Relaxed crystal structures

Co2NiGe2 (Pmma), relaxed in revTPSS:
{"group": "Pmma", "cell": {"a": 4.897, "b": 3.763, "c": 6.561}, "sites": [["Co", "2a", 0, 0, 0], ["Co", "2e", 0.25, 0, 0.336], ["Ni", "2d", 0, 0.5, 0.5], ["Ge", "2e", 0.25, 0, 0.6899], ["Ge", "2f", 0.25, 0.5, 0.1291]]}
